Relaxed surfaces of ZrLi3Si4Ba4 (P-42m)

Miller indices refer to the conventional cell with roughly a = 6.7 Å, c = 7.6 Å. A slab's termination, or an adsorbate's site, needn't be the most stable one. Unless it was free, the lattice is the bulk crystal's, which may come from another functional.

A (001) slab (8 Ba, 6 Li, 8 Si and 2 Zr atoms), relaxed in r2SCAN+rVV10:
24
Lattice="6.6929 0 0 0 6.6929 0 0 0 28.1888" pbc="T T F"
Ba 1.759 1.759 7.937
Ba 4.934 4.934 7.937
Si 5.082 1.611 8.972
Si 1.611 5.082 8.972
Zr 0 0 10.381
Li 3.346 0 10.397
Li 0 3.346 10.397
Li 3.346 3.346 10.406
Si 1.617 1.617 11.801
Si 5.076 5.076 11.801
Ba 4.964 1.728 12.863
Ba 1.728 4.964 12.863
Ba 1.728 1.728 15.326
Ba 4.964 4.964 15.326
Si 5.076 1.617 16.388
Si 1.617 5.076 16.388
Zr 0 0 17.808
Li 3.346 0 17.792
Li 0 3.346 17.792
Li 3.346 3.346 17.783
Si 1.611 1.611 19.217
Si 5.082 5.082 19.217
Ba 4.934 1.759 20.252
Ba 1.759 4.934 20.252
